Relaxed crystal structures

Sc2WC2 (C2/c), relaxed in r2SCAN:
{"group": "C2/c", "cell": {"a": 5.47, "b": 9.742, "c": 5.487, "beta": 106.88}, "sites": [["Sc", "4e", 0, 0.0844, 0.25], ["Sc", "4e", 0, 0.7614, 0.25], ["W", "4e", 0, 0.4503, 0.25], ["C", "8f", 0.2296, 0.418, 0.9992]]}

ScCrC2 (Pnma), relaxed in r2SCAN:
{"group": "Pnma", "cell": {"a": 5.229, "b": 3.195, "c": 9.893}, "sites": [["Sc", "4c", 0.0865, 0.25, 0.1372], ["Cr", "4c", 0.3993, 0.25, 0.892], ["C", "4c", 0.7232, 0.25, 0.0155], ["C", "4c", 0.1525, 0.25, 0.7514]]}

ScCrC2 (Pnma), relaxed in PBEsol:
{"group": "Pnma", "cell": {"a": 5.19, "b": 3.163, "c": 9.807}, "sites": [["Sc", "4c", 0.085, 0.25, 0.1372], ["Cr", "4c", 0.4012, 0.25, 0.8932], ["C", "4c", 0.7259, 0.25, 0.0128], ["C", "4c", 0.1546, 0.25, 0.7509]]}

Sc2Ta2C3 (C2/m), relaxed in r2SCAN:
{"group": "C2/m", "cell": {"a": 10.806, "b": 3.261, "c": 5.53, "beta": 103.61}, "sites": [["Sc", "4i", 0.381, 0, 0.1379], ["Ta", "4i", 0.139, 0, 0.3477], ["C", "2a", 0, 0, 0], ["C", "4i", 0.2529, 0, 0.7374]]}

Sc3AlC4 (Immm), relaxed in r2SCAN:
{"group": "Immm", "cell": {"a": 3.456, "b": 4.438, "c": 12.057}, "sites": [["Sc", "2a", 0, 0, 0], ["Sc", "4j", 0.5, 0, 0.3107], ["Al", "2c", 0.5, 0.5, 0], ["C", "8l", 0, 0.3362, 0.3731]]}

Sc5TaC4 (C2/m), relaxed in r2SCAN:
{"group": "C2/m", "cell": {"a": 14.25, "b": 3.26, "c": 6.569, "beta": 103.22}, "sites": [["Sc", "2a", 0, 0, 0], ["Sc", "4i", 0.3334, 0, 0.6486], ["Sc", "4i", 0.3396, 0, 0.1857], ["Ta", "2c", 0, 0, 0.5], ["C", "4i", 0.1629, 0, 0.5848], ["C", "4i", 0.4994, 0, 0.7421]]}

Sc5TaC4 (C2), relaxed in r2SCAN:
{"group": "C2", "cell": {"a": 5.652, "b": 9.948, "c": 5.656, "beta": 108.45}, "sites": [["Sc", "2a", 0, 0.084, 0], ["Sc", "2b", 0, 0.9381, 0.5], ["Sc", "2a", 0, 0.7659, 0], ["Sc", "2b", 0, 0.2616, 0.5], ["Ta", "2a", 0, 0.4536, 0], ["Sc", "2b", 0, 0.5794, 0.5], ["C", "4c", 0.2374, 0.424, 0.762], ["C", "4c", 0.7614, 0.5884, 0.7608]]}
